Relaxed structures: amorphous Hf51Al23Si21Ta5 oxide

A learned potential made each cell by melting and quenching, and DFT then relaxed it at 0 K.

A cell of the glass, with its volume free (Al8Hf17O65Si7Ta2), relaxed in r2SCAN+rVV10:
99
Lattice="10.7489 0 0 0 10.7489 0 0 0 10.7489" pbc="T T T"
O 10.343 7.11 0.038
O 9.38 0.293 0.144
O 5.073 1.935 0.1
Hf 4.863 5.743 0.232
Hf 3.27 1.819 0.642
O 8.121 8.85 0.56
Si 2.418 9.267 0.563
O 1.1 1.961 0.73
Si 7.494 4.197 0.659
O 8.112 5.687 0.702
O 0.878 9.701 0.761
Al 0.216 0.486 0.919
O 3.224 10.651 0.905
Hf 10.598 3.55 1.075
O 5.962 4.327 1.131
Hf 1.214 6.358 1.081
Al 6.373 8.603 1.086
O 8.611 3.187 1.296
O 5.145 7.373 1.384
O 2.627 7.978 1.566
O 1.703 4.42 1.807
Hf 9.001 7.156 1.788
O 10.229 5.367 2.05
Hf 8.444 10.541 1.96
O 6.387 10.164 2.076
O 3.819 5.463 2.409
O 0.314 7.591 2.426
O 10.233 0.868 2.507
O 3.518 2.709 2.569
O 7.213 7.698 2.673
Si 2.908 4.205 2.829
Hf 4.04 7.396 3.076
O 9.247 9.176 3.115
O 10.705 3.318 3.263
O 7.924 1.209 3.397
O 4.336 9.421 3.597
Si 5.706 10.361 3.562
O 5.283 1.123 3.786
Ta 9.51 1.978 3.949
Al 9.999 4.975 3.855
O 9.174 6.603 3.934
Hf 0.393 7.814 4.344
O 2.736 4.09 4.448
O 2.455 7.655 4.367
Hf 7.98 8.235 4.518
O 8.673 3.828 4.57
O 5.097 6.678 4.616
O 6.736 9.765 4.642
Hf 4.179 2.387 4.74
O 1.042 9.784 4.762
O 0.579 5.691 4.899
Hf 3.01 9.483 5.343
O 10.189 1.196 5.508
O 5.757 3.483 5.453
O 3.464 0.702 5.739
O 9.698 8.571 5.75
Al 7.459 3.737 5.887
Al 1.708 4.669 5.86
Si 5.368 7.352 6.046
O 7.039 7.425 6.155
O 4.564 8.699 6.281
O 3.429 3.026 6.576
Hf 0.06 10.054 6.611
O 0.595 3.585 6.721
O 8.518 2.842 7.005
O 1.854 8.965 6.973
O 2.716 5.252 7.217
O 5.166 6.407 7.34
Hf 4.832 4.358 7.353
O 7.062 4.749 7.372
O 1.239 0.998 7.545
Ta 10.387 2.131 7.479
O 9.336 0.372 7.73
Hf 3.372 1.418 7.804
O 5.304 2.451 8.085
Hf 7.211 6.83 8.2
O 6.891 9.003 8.378
Al 8.415 3.864 8.497
O 0.778 6.71 8.542
O 4.498 10.663 8.455
Al 1.466 8.391 8.578
O 0.016 9.4 8.64
O 9.036 5.495 8.715
O 8.947 7.817 8.78
O 9.901 2.892 9.112
Hf 2.238 4.715 9.124
Si 5.809 9.993 9.149
Si 10.044 6.673 9.239
O 4.318 4.619 9.266
Hf 8.789 9.863 9.258
O 6.963 0.472 9.408
O 2.665 2.608 9.422
Al 6.18 2.069 9.555
O 7.313 3.469 9.848
O 6.222 6.518 9.802
O 2.592 8.712 9.813
O 0.561 4.758 10.37
O 5.449 9.289 10.511
O 2.813 5.982 10.579

A cell of the glass, with its volume free (Al8Hf18O67Si7Ta2), relaxed in r2SCAN+rVV10:
102
Lattice="10.6913 0 0 0 10.6913 0 0 0 10.6913" pbc="T T T"
O 10.159 8.592 0.027
Hf 1.77 0.746 0.134
O 3.82 0.587 0.216
O 7.388 9.072 0.257
Hf 2.836 7.936 0.715
O 1.628 9.633 0.963
Hf 8.095 4.992 1.224
O 6.976 6.757 1.179
O 0.981 2.312 1.33
Al 4.07 4.795 1.507
O 9.523 10.663 1.54
O 4.131 6.601 1.624
Hf 4.751 1.542 1.714
O 2.125 4.827 1.802
O 1.017 7.321 1.783
Al 7.458 8.274 1.845
O 5.906 4.354 1.905
O 10.103 5 1.965
O 8.413 3.084 2.14
Hf 10.639 9.039 2.153
O 3.731 3.145 2.328
O 6.408 0.832 2.385
O 3.518 8.873 2.444
Al 1.974 3.169 2.496
Hf 8.322 1.156 2.657
O 8.899 8.255 2.84
O 3.268 0.7 2.994
Ta 1.107 5.911 3.05
O 6.313 8.515 3.134
O 7.812 5.283 3.334
Si 2.753 9.928 3.448
Si 6.297 4.635 3.475
O 1.138 9.788 3.567
Hf 9.451 3.989 3.735
Hf 4.539 7.505 3.7
O 0.987 3.845 3.861
O 2.555 6.584 3.958
O 9.565 1.991 4.14
O 5.222 5.648 4.08
O 8.429 10.539 4.271
O 6.52 3.286 4.35
O 10.42 5.936 4.422
Hf 7.604 8.638 4.823
O 3.395 9.137 4.782
O 3.091 3.539 5.376
O 5.602 7.992 5.406
Al 9.255 0.845 5.516
Al 1.444 3.994 5.629
O 9.59 8.31 5.584
O 8.905 4.295 5.69
O 7.674 6.822 5.928
Hf 6.794 3.17 6.317
Hf 9.592 6.334 6.292
O 7.158 9.977 6.321
O 0.424 2.79 6.4
Si 3.128 8.719 6.38
O 8.418 1.971 6.611
O 5.121 2.229 6.637
O 1.584 8.853 6.636
O 10.378 0.078 6.694
Si 3.623 2.799 6.69
O 1.227 5.406 6.704
O 3.567 7.17 6.832
Al 10.596 8.998 6.835
Hf 5.874 6.829 7.023
O 2.701 1.569 7.097
O 6.005 4.831 7.08
Al 9.575 3.327 7.152
O 4.024 9.751 7.2
Hf 0.938 1.319 7.94
O 3.521 4.018 7.882
O 9.11 4.961 7.903
O 10.319 7.552 7.942
Si 6.975 9.889 7.881
Hf 2.503 5.862 8.22
O 6.012 8.661 8.348
O 6.923 2.932 8.527
O 7.438 6.748 8.545
O 8.454 9.803 8.531
O 6.153 0.427 8.733
O 10.171 2.636 8.661
O 4.772 6.27 8.874
O 2.253 10.556 9.017
Hf 4.188 10.171 9.087
Hf 5.223 4.19 9.152
Si 8.328 5.417 9.259
O 0.855 5.252 9.462
Si 6.799 1.749 9.618
O 1.724 2.394 9.574
O 1.919 7.381 9.644
O 10.647 0.376 9.75
Al 0.036 7.102 9.668
O 6.829 5.131 10.091
Hf 6.17 7.337 10.079
Hf 0.222 3.583 10.304
O 8.894 4.01 10.279
O 9.187 6.364 10.304
O 4.427 8.6 10.328
Ta 9.087 10.134 10.291
O 8.008 1.136 10.461
O 5.621 2.371 10.548
O 3.884 4.486 10.504

A cell of the glass, with its volume free (Al8Hf18O67Si7Ta2), relaxed in r2SCAN+rVV10:
102
Lattice="10.836 0 0 0 10.836 0 0 0 10.836" pbc="T T T"
Ta 4.298 1.906 0.099
O 7.672 4.195 0.119
O 2.714 6.783 0.054
O 8.869 10.355 0.232
O 10.209 3.516 0.283
Si 8.665 3.023 0.49
O 0.914 9.434 0.598
Al 4.472 9.482 0.631
O 8.232 6.454 0.978
O 5.962 1.861 1.089
Hf 5.771 4.529 1.104
O 6.208 9.965 1.184
Ta 7.481 0.557 1.27
O 3.796 0.21 1.437
Al 0.406 4.517 1.437
O 0.329 6.285 1.397
Hf 1.836 7.773 1.513
Hf 6.878 7.906 1.451
O 4.054 3.535 1.652
O 8.484 2.333 1.935
O 5.536 6.387 1.889
O 3.771 8.464 1.913
Hf 10.148 9.916 1.978
O 8.748 8.466 2.16
Hf 9.622 6.722 2.736
O 8.395 10.834 2.72
O 1.389 3.948 2.792
O 6.705 4.115 2.77
O 9.702 4.557 2.854
O 0.262 0.502 2.974
O 0.332 8.373 3.049
Si 3.754 0.296 3.108
O 2.449 6.743 3.179
O 2.944 1.639 3.401
O 6.245 8.357 3.403
Hf 3.272 3.542 3.514
Hf 4.446 7.097 3.52
O 5.297 0.474 3.63
Hf 8.15 3.375 3.774
O 4.547 5.129 4.049
O 3.117 10.007 4.116
O 8.232 6.867 4.237
O 0.01 6.171 4.346
Si 10.757 0.944 4.494
O 10.072 2.45 4.489
O 7.389 1.722 4.588
Hf 0.301 4.21 4.603
Si 7.099 7.862 4.747
Hf 1.432 7.45 4.836
Si 5.857 1.369 4.875
O 4.934 2.739 4.925
O 9.779 10.655 5.129
O 2.168 3.959 5.286
Al 5.503 4.389 5.385
O 5.825 7.079 5.443
O 3.387 7.437 5.352
O 1.209 1.016 5.498
O 7.29 4.225 5.548
O 7.529 9.024 5.81
O 1.051 9.098 6.016
Hf 2.483 10.438 6.017
O 5.749 0.549 6.289
O 9.915 4.496 6.289
O 1.431 6.136 6.502
Al 4.579 7.661 6.599
O 4.353 4.81 6.704
Hf 9.873 9.517 6.709
O 9.74 7.585 6.791
Al 2.509 4.724 6.937
Al 6.828 10.191 6.939
O 4.062 9.301 6.994
Hf 8.37 3.697 7.398
Hf 10.513 6.016 7.565
O 8.367 10.657 7.635
O 1.325 3.748 7.929
O 2.617 0.19 8.001
O 6.539 3.734 8.041
O 5.313 7.061 8.114
O 9.639 2.386 8.401
O 6.06 9.513 8.431
O 10.805 10.082 8.47
Al 4.256 10.301 8.531
Hf 5.092 4.918 8.671
O 8.874 5.195 8.667
O 3.046 5.417 8.678
O 0.647 6.412 9.244
Si 6.211 8.009 9.157
Hf 9.286 0.536 9.284
O 7.736 7.557 9.355
O 4.912 0.826 9.559
Hf 0.786 2.886 9.581
Hf 1.567 10.558 9.765
Si 1.994 5.786 9.877
O 3.413 9.613 10.004
O 4.683 3.576 10.117
Al 7.929 5.878 10.117
O 2.419 1.716 10.249
O 6.107 5.75 10.17
O 0.118 1.052 10.266
O 8.112 1.755 10.438
O 5.54 8.215 10.621
O 1.575 4.414 10.731

A cell of the glass, with its volume free (Al7Hf17O63Si8Ta), relaxed in r2SCAN+rVV10:
96
Lattice="10.7223 0 0 0 10.7223 0 0 0 10.7223" pbc="T T T"
O 4.235 1.724 0.11
O 1.129 3.059 0.055
O 7.174 10.708 0.189
O 9.469 1.241 0.293
Al 7.251 8.871 0.303
O 4.02 9.627 0.25
Al 3.213 0.335 0.54
Al 8.561 5.685 0.592
Si 4.559 8.184 0.748
Hf 0.526 1.466 1.142
Hf 5.564 3.442 1.132
Al 1.891 4.358 1.077
O 7.03 4.851 1.077
Si 9.929 8.348 1.081
Al 1.884 7.398 1.325
O 7.156 2.294 1.449
O 6 8.381 1.403
O 8.69 9.287 1.482
O 9.58 6.859 1.625
O 3.506 3.72 1.695
O 0.674 8.65 1.667
O 9.498 4.482 1.758
O 3.532 7.533 1.815
Hf 8.223 0.582 1.874
O 1.306 5.815 1.884
O 2.486 0.991 2.015
O 1.328 3.033 2.534
O 4.746 1.77 2.567
Si 3.125 2.371 2.637
O 10.252 0.55 2.813
Hf 7.976 3.781 2.805
O 6.817 10.714 3.128
O 5.958 3.968 3.189
Hf 10.406 5.931 3.379
Si 5.436 0.648 3.56
O 8.597 2.052 3.665
O 4.46 10.146 3.889
Si 9.854 1.189 4.301
O 3.069 2.66 4.269
Al 1.341 3.154 4.331
O 8.794 4.873 4.286
O 1.019 7.16 4.409
O 9.285 7.31 4.49
O 0.901 4.756 4.721
O 3.748 5.172 4.84
Hf 5.12 8.477 4.775
O 5.684 1.559 4.912
Hf 4.988 3.686 4.931
O 6.634 7.294 4.853
O 0.291 2.005 4.997
O 9.282 0.153 5.416
O 3.422 7.914 5.549
Hf 2.256 6.099 5.629
O 1.038 9.659 5.575
Hf 7.996 6.118 5.715
O 6.299 4.889 5.797
Hf 10.549 8.076 5.855
O 5.665 9.329 6.535
O 3.536 0.244 6.655
Hf 5.439 0.773 6.78
Ta 2.423 9.452 6.824
O 5.166 2.976 6.954
O 9.6 6.632 7.028
Si 8.941 10.652 6.995
O 1.48 7.468 7.131
O 9.126 9.039 7.171
O 7.444 0.537 7.253
O 8.136 4.446 7.308
O 2.204 5.086 7.508
O 7.09 6.704 7.712
Hf 6.091 4.598 7.793
O 4.674 6.059 7.896
O 3.616 8.503 8.142
O 10.501 3.494 8.236
Hf 5.568 8.001 8.229
O 9.585 0.583 8.331
O 1.329 9.864 8.259
O 3.091 2.354 8.596
Si 9.057 4.079 8.597
Hf 8.721 7.515 8.705
O 5.63 1.187 8.779
Hf 1.643 3.671 8.837
Hf 2.869 6.655 8.803
O 7.12 8.951 9.123
Si 4.521 2.257 9.327
O 8.019 3.026 9.318
Hf 7.924 1.054 9.377
O 9.187 5.409 9.584
O 5.29 3.688 9.67
Al 1.044 9.311 9.859
O 2.383 5.099 10.138
O 4.691 7.289 10.073
O 10.106 8.589 10.123
O 1.88 7.767 10.253
O 7.917 7.221 10.577
O 1.497 0.098 10.702

A cell of the glass, with its volume free (Al8Hf17O65Si7Ta2), relaxed in r2SCAN+rVV10:
99
Lattice="10.6648 0 0 0 10.6648 0 0 0 10.6648" pbc="T T T"
O 4.154 5.452 0.016
O 10.331 9.873 0.336
O 7.326 6.115 0.468
O 3.098 9.554 0.591
O 9.451 3.762 0.91
O 2.808 2.497 0.973
Al 7.814 4.495 1.157
O 0.215 1.557 1.262
O 1.872 5.204 1.362
Si 6.45 10.6 1.425
Si 3.453 5.65 1.456
O 4.953 0.612 1.579
O 1.209 8.207 1.581
Hf 0.843 3.4 1.693
O 9.206 7.834 1.683
O 6.462 8.979 1.704
Hf 4.722 2.769 1.812
Al 10.388 9.065 1.902
O 6.407 3.81 2.005
O 3.384 7.097 2.086
Ta 7.511 7.386 2.149
O 7.486 0.746 2.332
Al 2.874 8.883 2.354
O 4.061 4.592 2.564
O 8.074 5.517 2.71
O 0.045 4.716 2.962
O 2.271 0 3.117
Hf 1.23 6.411 3.074
O 1.609 2.732 3.392
O 5.94 6.84 3.387
O 4.35 9.226 3.512
O 10.302 9.698 3.541
O 9.881 1.786 3.655
O 4.391 2.188 3.714
Hf 6.205 4.879 3.936
O 1.985 8.154 3.894
O 7.916 8.366 3.906
Ta 0.842 0.911 4.102
Hf 8 1.443 4.132
O 7.662 3.365 4.213
O 10.172 6.763 4.173
Hf 9.285 4.803 4.357
Hf 4.028 0.346 4.528
O 2.2 5.461 4.609
Hf 5.944 8.59 4.564
O 6.291 0.146 4.68
Hf 3.088 3.559 4.746
Al 9.656 8.398 4.731
O 4.812 4.475 5.199
O 7.677 5.624 5.324
O 2.269 1.653 5.352
Si 2.028 8.494 5.45
O 0.063 0.278 5.72
O 2.552 9.98 5.719
O 10.063 3.73 5.808
O 0.527 8.302 5.98
O 8.191 1.067 6.122
O 4.96 9.525 6.138
O 3.096 7.491 6.152
O 6.01 7.399 6.333
O 8.805 8.136 6.304
O 4.414 1.243 6.37
Al 2.527 5.819 6.526
Al 7.637 6.829 6.561
O 2.53 4.008 6.693
Hf 6.279 0.475 6.881
O 0.823 5.933 7.121
Hf 2.565 0.708 7.317
Hf 0.558 3.835 7.324
Hf 9.79 0.521 7.446
Hf 4.492 8.2 7.646
O 0.826 1.797 7.651
Hf 10.335 7.519 7.747
O 6.48 1.997 8.149
O 3.537 6.186 8.092
O 8.389 6.464 8.145
O 7.987 10.395 8.114
O 0.005 9.564 8.264
O 2.856 9.264 8.387
O 5.719 9.658 8.525
O 5.384 4.312 8.672
O 3.701 1.239 8.782
O 10.174 4.054 8.92
Si 4.627 5.63 9.145
O 5.657 6.921 9.052
Si 6.09 2.989 9.32
Si 7.147 9.793 9.344
Al 7.386 6.846 9.546
O 0.628 7.328 9.467
O 9.606 1.431 9.581
O 1.481 0.503 9.908
Al 9.178 3.144 9.944
O 7.809 8.463 9.889
Hf 1.474 8.983 9.989
O 7.462 3.555 10.077
O 6.911 0.166 10.549
O 5.164 2.416 10.513
Si 0.016 0.737 10.6
Hf 3.448 0.842 10.637

A cell of the glass, with its volume free (Al8Hf18O67Si7Ta2), relaxed in r2SCAN+rVV10:
102
Lattice="10.717 0 0 0 10.717 0 0 0 10.717" pbc="T T T"
O 3.137 9.905 0.024
O 7.181 6.807 0.174
O 10.006 6.927 0.179
Si 3.597 0.684 0.271
Ta 9.996 0.493 0.406
O 3.883 7.589 0.541
Hf 6.85 1.235 0.566
O 1.173 4.116 0.586
O 10.416 9.313 0.593
O 8.651 4.737 0.683
Al 5.595 7.07 0.8
O 8.525 2.289 0.899
Si 1.797 2.663 0.878
O 0.96 1.316 0.984
O 5.47 2.852 0.957
O 5.864 8.652 1.562
O 3.572 0.639 1.89
O 4.99 5.819 1.94
O 2.124 6.007 1.901
Hf 0.019 7.77 1.986
Hf 3.749 9.214 2.034
O 6.875 0.301 2.281
O 9.654 0.291 2.255
O 2.615 3.051 2.294
Al 1.031 4.586 2.45
O 1.733 9.059 2.394
Hf 8.837 3.848 2.557
Hf 5.171 3.878 2.596
O 10.295 5.687 2.601
O 8.79 8.187 2.578
O 0.014 3.043 2.815
Al 3.562 6.266 2.907
Ta 7.172 9.012 2.979
O 6.945 4.13 3.091
Al 3.065 1.644 3.407
O 4.983 10.056 3.51
O 3.735 7.824 3.591
O 4.794 2.149 3.661
O 1.688 0.628 3.841
Hf 10.36 1.257 3.87
O 8.317 2.084 3.895
O 0.494 7.717 4.02
O 3.903 4.917 4.085
Al 1.298 9.444 4.131
Hf 6.351 0.959 4.235
O 1.416 4.857 4.247
O 6.367 7.902 4.207
O 9.15 4.505 4.465
O 7.72 10.107 4.582
Hf 10.384 6.015 4.819
O 10.451 10.069 4.778
Si 2.723 4.334 5.058
O 2.774 2.685 5.172
Hf 4.715 8.801 5.178
O 2.495 9.257 5.504
O 5.113 0.036 5.825
O 10.134 1.933 5.779
Hf 8.377 3.172 5.829
O 6.607 2.126 5.93
O 9.154 7.241 5.865
Hf 9.034 9.258 5.976
O 7.62 4.861 6.476
O 2.662 4.855 6.59
O 0.057 5.182 6.608
O 4.619 7.481 6.596
Al 2.576 2.041 6.866
O 7.206 8.539 6.912
O 1.609 0.558 6.99
Al 5.55 1.226 7.032
Si 1.888 9.623 7.01
O 0.469 8.841 7.289
Hf 7.915 6.49 7.428
O 8.946 10.579 7.449
Si 1.266 4.619 7.492
O 4.16 2.167 7.72
O 1.285 2.968 7.652
Hf 10.366 1.319 7.805
O 8.958 2.846 7.771
Si 4.958 7.189 8.135
O 2.96 9.382 8.145
O 6.437 0.492 8.255
O 6.141 6.139 8.291
Hf 7.229 9.539 8.673
O 8.8 8.046 8.817
O 1.27 5.282 8.927
O 3.573 6.825 8.886
O 8.725 5.441 9.081
O 5.39 8.534 9.073
O 0.125 10.562 9.313
Hf 10.665 8.55 9.379
O 6.79 2.866 9.539
Al 3.306 8.505 9.64
Hf 4.811 2.991 9.654
Hf 8.669 3.424 9.698
O 10.145 2.066 9.751
O 1.641 7.776 10.107
O 3.958 4.615 10.198
O 5.035 0.861 10.296
Hf 2.419 5.867 10.423
O 8.109 10.631 10.376
O 2.922 2.111 10.461
Si 8.612 6.166 10.581
